Relaxed crystal structures

HgZnO2 (R-3m), relaxed in r2SCANh:
{"group": "R-3m", "cell": {"a": 3.203, "c": 18.065}, "sites": [["Hg", "3a", 0, 0, 0], ["Zn", "3b", 0, 0, 0.5], ["O", "6c", 0, 0, 0.1092]]}

AgHg8Zn7O16 (P-1), relaxed in r2SCANh:
{"group": "P-1", "cell": {"a": 6.42, "b": 6.466, "c": 12.113, "alpha": 87.81, "beta": 80.06, "gamma": 60.82}, "sites": [["Ag", "1a", 0, 0, 0], ["Hg", "2i", 0.0003, 0.7509, 0.7493], ["Hg", "2i", 0.0035, 0.7392, 0.2539], ["Hg", "2i", 0.4994, 0.7507, 0.2506], ["Hg", "2i", 0.4996, 0.2501, 0.2501], ["Zn", "1b", 0, 0, 0.5], ["Zn", "1c", 0, 0.5, 0], ["Zn", "1d", 0.5, 0, 0], ["Zn", "1e", 0.5, 0.5, 0], ["Zn", "1f", 0.5, 0, 0.5], ["Zn", "1g", 0, 0.5, 0.5], ["Zn", "1h", 0.5, 0.5, 0.5], ["O", "2i", 0.133, 0.6731, 0.5873], ["O", "2i", 0.1361, 0.1756, 0.0883], ["O", "2i", 0.1365, 0.1692, 0.5853], ["O", "2i", 0.1569, 0.6181, 0.0979], ["O", "2i", 0.3668, 0.326, 0.4125], ["O", "2i", 0.3675, 0.8233, 0.413], ["O", "2i", 0.3687, 0.3218, 0.9115], ["O", "2i", 0.3739, 0.8225, 0.9131]]}

HgZnO2 (R-3m), no spin, relaxed in r2SCANh:
{"group": "R-3m", "cell": {"a": 3.205, "c": 18.058}, "sites": [["Hg", "3a", 0, 0, 0], ["Zn", "3b", 0, 0, 0.5], ["O", "6c", 0, 0, 0.1092]]}

Hg8Zn7TiO16 (C2/m), relaxed in r2SCANh:
{"group": "C2/m", "cell": {"a": 10.989, "b": 6.343, "c": 12.657, "beta": 103.98}, "sites": [["Hg", "4i", 0.2464, 0, 0.2441], ["Hg", "4i", 0.2501, 0, 0.7443], ["Hg", "8j", 0.004, 0.2543, 0.7523], ["Zn", "2a", 0, 0, 0], ["Zn", "2b", 0, 0.5, 0], ["Zn", "2c", 0, 0, 0.5], ["Zn", "4e", 0.25, 0.25, 0], ["Zn", "4f", 0.25, 0.25, 0.5], ["Ti", "2d", 0, 0.5, 0.5], ["O", "4i", 0.1886, 0, 0.0752], ["O", "4i", 0.189, 0, 0.5792], ["O", "4i", 0.3088, 0, 0.9057], ["O", "4i", 0.3257, 0, 0.4202], ["O", "8j", 0.0524, 0.2643, 0.4128], ["O", "8j", 0.058, 0.2533, 0.9132]]}

Hg8Zn7CrO16 (R-3m), relaxed in r2SCANh:
{"group": "R-3m", "cell": {"a": 6.357, "c": 36.334}, "sites": [["Hg", "6c", 0, 0, 0.2496], ["Hg", "18h", 0.1642, 0.8358, 0.5834], ["Zn", "3a", 0, 0, 0], ["Zn", "9d", 0.5, 0, 0.5], ["Zn", "9e", 0.5, 0, 0], ["Cr", "3b", 0, 0, 0.5], ["O", "6c", 0, 0, 0.1943], ["O", "6c", 0, 0, 0.3042], ["O", "18h", 0.1581, 0.8419, 0.528], ["O", "18h", 0.1663, 0.8337, 0.0288]]}

CuHg8Zn7O16 (C2/m), relaxed in r2SCANh:
{"group": "C2/m", "cell": {"a": 11.22, "b": 6.31, "c": 11.912, "beta": 96.67}, "sites": [["Cu", "2a", 0, 0, 0], ["Hg", "4i", 0.2502, 0, 0.7499], ["Hg", "4i", 0.26, 0, 0.2535], ["Hg", "8j", 0.0034, 0.2444, 0.2475], ["Zn", "2b", 0, 0.5, 0], ["Zn", "2c", 0, 0, 0.5], ["Zn", "2d", 0, 0.5, 0.5], ["Zn", "4e", 0.25, 0.25, 0], ["Zn", "4f", 0.25, 0.25, 0.5], ["O", "4i", 0.1782, 0, 0.5897], ["O", "4i", 0.1933, 0, 0.0932], ["O", "4i", 0.3224, 0, 0.9102], ["O", "4i", 0.3229, 0, 0.4158], ["O", "8j", 0.0666, 0.2387, 0.9141], ["O", "8j", 0.0706, 0.2488, 0.409]]}

Hg8Zn7NiO16 (R-3m), relaxed in r2SCANh:
{"group": "R-3m", "cell": {"a": 6.399, "c": 36.071}, "sites": [["Hg", "6c", 0, 0, 0.25], ["Hg", "18h", 0.1658, 0.8342, 0.5831], ["Zn", "3a", 0, 0, 0], ["Zn", "9d", 0.5, 0, 0.5], ["Zn", "9e", 0.5, 0, 0], ["Ni", "3b", 0, 0, 0.5], ["O", "6c", 0, 0, 0.1953], ["O", "6c", 0, 0, 0.3047], ["O", "18h", 0.1643, 0.8357, 0.5283], ["O", "18h", 0.1666, 0.8334, 0.0289]]}

Hg8Zn7VO16 (C2/m), relaxed in r2SCANh:
{"group": "C2/m", "cell": {"a": 11.038, "b": 6.349, "c": 12.613, "beta": 106}, "sites": [["Hg", "4i", 0.2487, 0, 0.748], ["Hg", "4i", 0.2504, 0, 0.2489], ["Hg", "8j", 0.0018, 0.2533, 0.7512], ["Zn", "2a", 0, 0, 0], ["Zn", "2b", 0, 0.5, 0], ["Zn", "2c", 0, 0, 0.5], ["Zn", "4e", 0.25, 0.25, 0], ["Zn", "4f", 0.25, 0.25, 0.5], ["V", "2d", 0, 0.5, 0.5], ["O", "4i", 0.1907, 0, 0.5822], ["O", "4i", 0.1938, 0, 0.0859], ["O", "4i", 0.3057, 0, 0.9116], ["O", "4i", 0.3104, 0, 0.4142], ["O", "8j", 0.0528, 0.2647, 0.415], ["O", "8j", 0.0565, 0.2497, 0.9145]]}

MgHg8Zn7O16 (R-3m), relaxed in r2SCANh:
{"group": "R-3m", "cell": {"a": 6.407, "c": 36.108}, "sites": [["Mg", "3a", 0, 0, 0], ["Hg", "6c", 0, 0, 0.2501], ["Hg", "18h", 0.1666, 0.8334, 0.0833], ["Zn", "3b", 0, 0, 0.5], ["Zn", "9d", 0.5, 0, 0.5], ["Zn", "9e", 0.5, 0, 0], ["O", "6c", 0, 0, 0.1954], ["O", "6c", 0, 0, 0.3047], ["O", "18h", 0.1656, 0.8344, 0.0287], ["O", "18h", 0.1666, 0.8334, 0.5287]]}
